Relaxed structures from a DFT study of cyclo[CH(O)CHCHCHCH] adsorbed on Ir(211)

They can include metastable forms and reference structures, such as a clean host or a free molecule. Learned potentials proposed many of the starting structures, and made any amorphous part.

A slab (C5H5Ir72O), relaxed in rev-vdW-DF2 with the first 36 atoms held:
83
Lattice="10.5678 0 0 -2.1136 10.3543 0 0 0 25" pbc="T T F"
Ir 9.511 0.863 6
Ir 7.397 2.589 6
Ir 5.284 4.314 6
Ir 3.17 6.04 6
Ir 1.057 7.766 6
Ir -1.057 9.492 6
Ir 3.523 0 6.788
Ir 1.409 1.726 6.788
Ir -0.705 3.451 6.788
Ir 7.75 5.177 6.788
Ir 5.636 6.903 6.788
Ir 3.523 8.629 6.788
Ir 5.988 0.863 7.575
Ir 3.875 2.589 7.575
Ir 1.761 4.314 7.575
Ir -0.352 6.04 7.575
Ir 8.102 7.766 7.575
Ir 5.988 9.492 7.575
Ir 0 0 8.363
Ir 8.454 1.726 8.363
Ir 6.341 3.451 8.363
Ir 4.227 5.177 8.363
Ir 2.114 6.903 8.363
Ir 0 8.629 8.363
Ir 2.466 0.863 9.151
Ir 0.352 2.589 9.151
Ir 8.806 4.314 9.151
Ir 6.693 6.04 9.151
Ir 4.579 7.766 9.151
Ir 2.466 9.492 9.151
Ir 7.045 0 9.938
Ir 4.932 1.726 9.938
Ir 2.818 3.451 9.938
Ir 0.705 5.177 9.938
Ir -1.409 6.903 9.938
Ir 7.045 8.629 9.938
Ir 9.499 0.847 10.714
Ir 7.385 2.573 10.717
Ir 5.271 4.3 10.714
Ir 3.157 6.02 10.717
Ir 1.04 7.745 10.726
Ir -1.073 9.475 10.717
Ir 3.509 8.608 11.447
Ir 1.392 10.337 11.447
Ir 1.383 1.713 11.453
Ir 9.83 3.44 11.498
Ir 7.746 5.142 11.498
Ir 5.628 6.875 11.453
Ir 5.995 0.872 12.251
Ir 3.872 2.602 12.254
Ir 1.748 4.34 12.283
Ir -0.354 6.038 12.295
Ir 8.13 7.757 12.283
Ir 6.002 9.492 12.254
Ir 8.453 1.708 13.116
Ir 6.323 3.447 13.116
Ir 4.216 5.185 13.142
Ir 2.123 6.923 13.121
Ir 0.018 8.642 13.121
Ir -2.104 10.345 13.142
Ir 2.458 0.846 13.775
Ir 0.368 2.54 13.773
Ir 6.642 6.046 13.773
Ir 4.564 7.755 13.775
Ir 2.461 9.485 13.768
Ir 8.772 4.272 13.856
Ir 4.876 1.653 14.502
Ir 2.795 3.357 14.496
Ir 6.957 8.587 14.496
Ir 4.872 10.286 14.502
Ir 0.693 5.122 14.554
Ir 9.108 6.881 14.554
O 8.472 3.905 15.803
C 0.626 6.066 16.528
C -0.522 7.004 16.528
C 0.123 4.723 16.573
C 8.831 6.242 16.573
C 9.158 4.745 16.701
H 1.628 6.377 16.828
H -0.417 8.047 16.828
H 0.677 3.894 17.015
H 7.908 6.62 17.016
H 8.869 4.391 17.714

A slab (C5H5Ir72O), relaxed in rev-vdW-DF2 with the first 36 atoms held:
83
Lattice="10.5678 0 0 -2.1136 10.3543 0 0 0 25" pbc="T T F"
Ir 9.511 0.863 6
Ir 7.397 2.589 6
Ir 5.284 4.314 6
Ir 3.17 6.04 6
Ir 1.057 7.766 6
Ir -1.057 9.492 6
Ir 3.523 0 6.788
Ir 1.409 1.726 6.788
Ir -0.705 3.451 6.788
Ir 7.75 5.177 6.788
Ir 5.636 6.903 6.788
Ir 3.523 8.629 6.788
Ir 5.988 0.863 7.575
Ir 3.875 2.589 7.575
Ir 1.761 4.314 7.575
Ir -0.352 6.04 7.575
Ir 8.102 7.766 7.575
Ir 5.988 9.492 7.575
Ir 0 0 8.363
Ir 8.454 1.726 8.363
Ir 6.341 3.451 8.363
Ir 4.227 5.177 8.363
Ir 2.114 6.903 8.363
Ir 0 8.629 8.363
Ir 2.466 0.863 9.151
Ir 0.352 2.589 9.151
Ir 8.806 4.314 9.151
Ir 6.693 6.04 9.151
Ir 4.579 7.766 9.151
Ir 2.466 9.492 9.151
Ir 7.045 0 9.938
Ir 4.932 1.726 9.938
Ir 2.818 3.451 9.938
Ir 0.705 5.177 9.938
Ir -1.409 6.903 9.938
Ir 7.045 8.629 9.938
Ir 9.502 0.851 10.715
Ir 7.385 2.572 10.714
Ir 5.27 4.295 10.719
Ir 3.158 6.026 10.719
Ir 1.041 7.751 10.719
Ir -1.07 9.474 10.721
Ir 1.393 1.692 11.51
Ir 9.854 3.428 11.467
Ir 7.737 5.149 11.454
Ir 5.618 6.88 11.451
Ir 3.503 8.611 11.451
Ir 1.376 10.341 11.489
Ir 5.987 0.877 12.257
Ir 3.849 2.589 12.287
Ir 1.763 4.319 12.267
Ir -0.323 6.031 12.282
Ir 8.111 7.765 12.255
Ir 5.997 9.498 12.251
Ir 8.447 1.73 13.131
Ir 6.332 3.46 13.136
Ir 4.229 5.195 13.122
Ir 2.122 6.898 13.136
Ir 0.003 8.613 13.123
Ir 8.431 10.341 13.104
Ir 0.329 2.571 13.834
Ir 8.764 4.313 13.76
Ir 6.675 6.032 13.775
Ir 4.574 7.762 13.774
Ir 2.47 9.468 13.776
Ir 2.443 0.856 13.869
Ir 4.945 1.633 14.5
Ir 2.876 3.435 14.538
Ir 9.081 6.843 14.503
Ir 6.994 8.554 14.503
Ir 4.888 10.281 14.503
Ir 0.614 5.112 14.571
O 1.931 0.581 15.793
C 0.256 2.467 15.96
H 9.871 2.011 16.257
C 0.434 3.919 16.34
C 1.521 1.724 16.491
C 2.566 2.852 16.528
C 1.873 4.123 16.562
H -0.294 4.408 16.997
H 2.288 5.021 17.018
H 3.484 2.704 17.105
H 1.318 1.378 17.529

A slab (C5H5Ir72O), relaxed in rev-vdW-DF2 with the first 36 atoms held:
83
Lattice="10.5678 0 0 -2.1136 10.3543 0 0 0 25" pbc="T T F"
Ir 9.511 0.863 6
Ir 7.397 2.589 6
Ir 5.284 4.314 6
Ir 3.17 6.04 6
Ir 1.057 7.766 6
Ir -1.057 9.492 6
Ir 3.523 0 6.788
Ir 1.409 1.726 6.788
Ir -0.705 3.451 6.788
Ir 7.75 5.177 6.788
Ir 5.636 6.903 6.788
Ir 3.523 8.629 6.788
Ir 5.988 0.863 7.575
Ir 3.875 2.589 7.575
Ir 1.761 4.314 7.575
Ir -0.352 6.04 7.575
Ir 8.102 7.766 7.575
Ir 5.988 9.492 7.575
Ir 0 0 8.363
Ir 8.454 1.726 8.363
Ir 6.341 3.451 8.363
Ir 4.227 5.177 8.363
Ir 2.114 6.903 8.363
Ir 0 8.629 8.363
Ir 2.466 0.863 9.151
Ir 0.352 2.589 9.151
Ir 8.806 4.314 9.151
Ir 6.693 6.04 9.151
Ir 4.579 7.766 9.151
Ir 2.466 9.492 9.151
Ir 7.045 0 9.938
Ir 4.932 1.726 9.938
Ir 2.818 3.451 9.938
Ir 0.705 5.177 9.938
Ir -1.409 6.903 9.938
Ir 7.045 8.629 9.938
Ir 9.501 0.847 10.715
Ir 7.383 2.572 10.724
Ir 5.266 4.299 10.723
Ir 3.157 6.024 10.719
Ir 1.047 7.751 10.721
Ir -1.066 9.477 10.716
Ir 1.402 1.702 11.454
Ir 9.84 3.426 11.452
Ir 7.726 5.155 11.454
Ir 5.611 6.887 11.471
Ir 3.505 8.605 11.476
Ir 1.402 10.326 11.477
Ir 5.987 9.482 12.238
Ir 5.991 0.843 12.3
Ir 3.902 2.585 12.284
Ir 1.77 4.314 12.253
Ir -0.35 6.047 12.251
Ir 8.096 7.787 12.273
Ir 0.003 0.014 13.139
Ir 8.456 1.724 13.144
Ir 4.231 5.181 13.146
Ir 2.1 6.895 13.119
Ir 0 8.633 13.137
Ir 6.327 3.432 13.15
Ir 2.438 0.869 13.767
Ir 0.327 2.581 13.773
Ir 8.795 4.301 13.773
Ir 6.685 6.011 13.77
Ir 4.546 7.757 13.852
Ir 2.458 9.467 13.86
Ir 2.727 3.416 14.498
Ir 0.642 5.107 14.499
Ir 9.105 6.821 14.501
Ir 7.051 8.535 14.507
Ir 7.112 0.028 14.568
Ir 4.869 1.704 14.573
C 3.974 8.102 15.917
C 2.716 8.954 15.925
H 1.805 8.425 16.235
C 5.077 9.009 16.341
O 4.544 1.076 16.396
H 3.933 7.096 16.359
H 6.044 8.623 16.707
C 4.569 10.309 16.659
C 3.055 10.221 16.772
H 7.234 0.688 17.253
H 2.757 10.044 17.828

A slab (C5H5Ir72O), relaxed in rev-vdW-DF2 with the first 36 atoms held:
83
Lattice="10.5678 0 0 -2.1136 10.3543 0 0 0 25" pbc="T T F"
Ir 9.511 0.863 6
Ir 7.397 2.589 6
Ir 5.284 4.314 6
Ir 3.17 6.04 6
Ir 1.057 7.766 6
Ir -1.057 9.492 6
Ir 3.523 0 6.788
Ir 1.409 1.726 6.788
Ir -0.705 3.451 6.788
Ir 7.75 5.177 6.788
Ir 5.636 6.903 6.788
Ir 3.523 8.629 6.788
Ir 5.988 0.863 7.575
Ir 3.875 2.589 7.575
Ir 1.761 4.314 7.575
Ir -0.352 6.04 7.575
Ir 8.102 7.766 7.575
Ir 5.988 9.492 7.575
Ir 0 0 8.363
Ir 8.454 1.726 8.363
Ir 6.341 3.451 8.363
Ir 4.227 5.177 8.363
Ir 2.114 6.903 8.363
Ir 0 8.629 8.363
Ir 2.466 0.863 9.151
Ir 0.352 2.589 9.151
Ir 8.806 4.314 9.151
Ir 6.693 6.04 9.151
Ir 4.579 7.766 9.151
Ir 2.466 9.492 9.151
Ir 7.045 0 9.938
Ir 4.932 1.726 9.938
Ir 2.818 3.451 9.938
Ir 0.705 5.177 9.938
Ir -1.409 6.903 9.938
Ir 7.045 8.629 9.938
Ir 9.499 0.849 10.718
Ir 7.385 2.571 10.717
Ir 5.268 4.291 10.713
Ir 3.155 6.022 10.725
Ir 1.037 7.745 10.713
Ir -1.071 9.475 10.717
Ir 1.378 1.718 11.487
Ir 9.862 3.42 11.487
Ir 7.736 5.148 11.454
Ir 5.617 6.882 11.45
Ir 3.506 8.606 11.45
Ir 1.384 10.336 11.454
Ir 5.993 0.873 12.258
Ir 3.854 2.609 12.273
Ir 1.765 4.319 12.282
Ir -0.329 6.024 12.273
Ir 8.111 7.772 12.258
Ir 5.994 9.498 12.258
Ir 8.447 1.727 13.12
Ir 6.321 3.452 13.131
Ir 4.23 5.178 13.109
Ir 2.113 6.905 13.109
Ir 0.004 8.61 13.131
Ir -2.11 10.347 13.12
Ir 2.487 0.817 13.75
Ir 8.758 4.326 13.75
Ir 6.673 6.029 13.772
Ir 4.57 7.754 13.772
Ir 2.459 9.47 13.772
Ir 0.313 2.539 13.957
Ir 4.907 1.624 14.496
Ir 9.064 6.857 14.496
Ir 6.986 8.552 14.501
Ir 4.869 10.281 14.501
Ir 2.896 3.349 14.619
Ir 0.587 5.232 14.619
O 2.274 4.945 15.854
C 0.752 1.94 16.07
C -0.357 2.84 16.068
H 0.648 0.859 16.183
H 9.175 2.517 16.183
C 1.996 2.669 16.436
C 0.102 4.209 16.433
C 1.573 4.085 16.831
H 2.713 2.14 17.073
H -0.565 4.802 17.069
H 1.84 4.414 17.849
